Relaxed point defects in Ni3Pt (Pm-3m)

Each is one defect in a periodic cell, named by the atoms that it adds and removes. Nearby atoms may have rearranged, and its site needn't be the most stable one. Unless it was free, the lattice is the bulk crystal's, which may come from another functional.

One interstitial H atom (HNi27Pt9, net moment 25.2 μB), relaxed in r2SCAN with the lattice free:
37
Lattice="10.8872 -3.6321 7.2596 3.6321 -7.2596 10.8872 10.8895 -10.8895 10.8895" pbc="T T T"
Ni 5.449 -3.625 5.433
Ni 5.451 -5.439 7.257
Ni 9.079 -7.251 9.056
Ni 7.269 -5.441 9.063
Ni 10.889 -5.438 9.059
Ni 9.083 -9.074 10.865
Pt 7.279 -7.267 10.875
Pt 10.889 -7.251 10.869
Ni 12.711 -10.918 12.691
Ni 7.279 -9.07 12.688
Ni 10.866 -9.072 12.69
H 12.711 -9.073 12.691
Ni 14.556 -9.073 12.692
Ni 12.712 -12.701 14.506
Pt 7.269 -10.874 14.494
Pt 10.897 -10.899 14.516
Pt 14.533 -10.895 14.513
Ni 9.088 -9.075 14.511
Ni 12.711 -9.073 14.536
Ni 12.712 -14.485 16.321
Ni 10.887 -12.703 16.322
Ni 14.532 -12.708 16.323
Ni 18.153 -12.704 16.319
Ni 12.709 -10.898 16.319
Ni 16.342 -10.894 16.326
Pt 10.887 -14.505 18.135
Pt 14.538 -14.516 18.147
Pt 18.155 -14.517 18.136
Ni 12.711 -12.704 18.137
Ni 16.343 -12.7 18.133
Pt 14.516 -10.889 18.123
Ni 14.528 -16.331 19.95
Ni 19.972 -14.52 19.949
Ni 16.344 -14.506 19.951
Ni 16.343 -16.332 21.733
Ni 19.965 -16.33 21.759
Ni 19.971 -18.147 23.58
